Relaxed structures: P-1 CaGe2O5(010) on C2/c Ta2O5(110)

1 cell of CaGe2O5(010) on 1 of Ta2O5(110), with [100] along [001]; the film is strained by +2.3% and −1.3% in the plane and +0.0% along its normal. The learned potential PET-MAD placed the film on the substrate, for up to three pairs of terminations. DFT then relaxed up to 6 Å on each side of the interface, with the rest of the substrate held and the rest of the film rigid, and the same atoms of each slab alone.

The interface (8 Ca, 16 Ge, 80 O and 16 Ta atoms), relaxed in r2SCAN+rVV10:
120
Lattice="5.5109 0 0 -1.585 6.6548 0 0 0 53.76" pbc="T T F"
O 1.065 6.513 7.433
O 2.091 3.45 7.566
Ta 2.144 1.623 8.079
O -0.37 3.926 8.486
O 0.434 1.407 8.586
Ta 1.289 5.003 8.675
O 3.337 1.763 9.443
O 2.851 5.627 9.523
Ta -0.527 2.69 9.908
O 0.136 5.959 9.999
O 1.294 3.523 10.335
Ta -1.422 6.007 11.043
O -0.115 1.186 11.146
O 4.011 3.858 11.069
O 2.562 1.565 12.066
Ta 2.196 3.437 12.113
O 2.305 5.546 12.165
O -0.465 5.787 12.845
O 0.659 3.413 13.105
Ta 2.908 0.199 13.33
O 3.414 3.611 13.614
O 4.437 0.906 14.083
Ta -0.568 4.319 14.366
O 1.682 1.105 14.592
O 1.221 5.385 14.852
O 3.976 5.638 15.5
Ta 0.153 1.094 15.624
O -0.207 2.971 15.673
O 2.548 3.305 16.53
Ta 2.188 5.182 16.579
O 3.876 0.638 16.704
O 1.12 0.891 17.352
O 0.659 5.171 17.612
Ta 2.908 1.957 17.837
O 3.415 5.37 18.121
O 4.437 2.665 18.59
Ta -0.567 6.077 18.873
O 1.682 2.863 19.099
O 2.806 0.489 19.359
O 0.049 0.738 20.02
Ta 0.137 2.857 20.108
O -0.212 4.727 20.164
Ta 3.801 0.26 21.111
O 2.498 5.054 21.116
O 3.865 2.419 21.197
O 1.093 2.706 21.861
O 2.224 0.278 22.082
Ta 2.835 3.601 22.384
O 4.99 0.538 22.667
O -0.996 4.434 22.897
Ta 1.087 1.163 23.421
O 2.782 2.242 23.802
O 1.844 4.668 23.794
Ta 0.08 4.513 24.361
O 0.231 2.529 24.606
O -0.15 6.463 24.679
Ca 3.858 1.885 25.882
O 4.392 4.313 25.911
O 2.533 6.427 26.96
Ge 4.005 5.469 27.204
O -0.234 6.588 27.515
O 2.941 1.834 28.015
O 3.762 4.268 28.442
Ge 1.357 6.615 28.477
O 1.255 4.758 28.743
Ge 2.266 3.261 28.874
O 0.597 2.505 29.303
O 4.421 0.095 29.757
O 1.846 0.064 30.127
Ge 0.359 1.016 30.165
Ca -0.456 4.369 30.274
O 2.999 2.993 30.517
O -0.033 1.48 31.831
Ca 3.441 0.274 32.021
Ge 2.5 3.632 32.055
O 1.016 4.566 32.081
O 3.829 4.717 32.44
O 2.346 2.257 33.124
O -0.022 6.526 33.284
Ge 0.664 1.423 33.633
Ge -0.129 4.75 33.633
O -0.233 2.974 33.985
O 4.493 0.589 34.142
O 1.423 4.785 34.826
Ca 3.399 2.567 35.246
O 4.237 4.932 35.185
Ge 2.754 5.868 35.21
O 1.35 1.295 35.428
O 2.299 6.429 36.808
Ge 0.895 1.858 37.025
Ca 0.251 5.155 36.99
O -0.59 2.792 37.05
O 2.224 2.943 37.41
O 0.741 0.483 38.093
O 3.883 4.752 38.253
Ge 3.777 2.976 38.602
Ge 2.985 6.304 38.602
O 3.672 1.2 38.954
O 1.303 5.47 39.112
O -0.182 3.011 39.795
Ca 1.794 0.793 40.215
O 2.632 3.158 40.154
Ge 1.148 4.094 40.179
O 3.671 6.176 40.397
O 0.683 4.783 41.698
Ge 4.869 0.118 42.041
Ca 4.105 3.361 41.953
O 3.386 1.059 42.098
O 0.806 1.052 42.404
O 3.087 5.329 43.046
Ge 1.342 4.501 43.355
O 2.382 3.045 43.497
Ge 2.267 1.186 43.823
O -0.174 3.565 43.812
O 0.678 5.959 44.142
O 3.87 1.179 44.751
O 0.978 1.279 45.18
Ge -0.435 2.403 45.182
Ca -1.254 5.482 45.201
O -0.844 3.585 46.34

The strained slab of P-1 CaGe2O5(010) alone (8 Ca, 16 Ge and 40 O atoms), relaxed in r2SCAN+rVV10:
64
Lattice="5.5109 0 0 -1.585 6.6548 0 0 0 33.6" pbc="T T F"
O 4.477 4.124 6.571
Ca 4.903 2.216 7.686
Ge 4.084 5.304 7.732
O 2.668 6.421 7.732
O -0.219 6.522 8.164
O 2.985 1.744 8.777
O 3.823 4.15 9.109
Ge 1.385 6.512 9.088
O 1.26 4.65 9.399
Ge 2.31 3.203 9.552
O 0.563 2.365 9.852
O 2.836 6.649 10.502
Ge 0.37 0.915 10.848
O 0.27 6.631 10.801
Ca -0.445 4.32 10.962
O 2.954 2.94 11.219
O -0.004 1.509 12.486
Ca 3.437 0.277 12.704
Ge 2.496 3.635 12.738
O 1.012 4.569 12.764
O 3.825 4.72 13.123
O 2.342 2.26 13.807
O -0.027 6.529 13.967
Ge 0.66 1.426 14.316
Ge -0.133 4.753 14.316
O -0.237 2.977 14.668
O 4.489 0.592 14.826
O 1.419 4.788 15.509
Ca 3.395 2.57 15.929
O 4.233 4.935 15.868
Ge 2.749 5.871 15.893
O 1.346 1.298 16.111
O 2.295 6.432 17.491
Ge 0.891 1.861 17.708
O -0.594 2.795 17.733
Ca 0.247 5.158 17.673
O 2.22 2.946 18.093
O 0.737 0.486 18.776
O 3.879 4.755 18.936
Ge 3.773 2.979 19.286
Ge 2.981 6.306 19.285
O 3.668 1.203 19.637
O 1.299 5.473 19.795
O -0.186 3.014 20.478
O 2.627 3.161 20.837
Ca 1.789 0.796 20.898
Ge 1.144 4.097 20.863
O 3.667 6.179 21.08
O 0.679 4.785 22.381
Ca 4.101 3.364 22.636
Ge 4.865 0.121 22.724
O 3.382 1.062 22.782
O 0.802 1.055 23.087
O 3.083 5.332 23.73
Ge 1.338 4.504 24.038
O 2.378 3.048 24.18
Ge 2.263 1.189 24.506
O -0.178 3.567 24.495
O 0.674 5.962 24.825
O 3.866 1.182 25.434
O 0.974 1.282 25.863
Ge -0.439 2.405 25.865
Ca -1.259 5.485 25.884
O -0.848 3.588 27.023
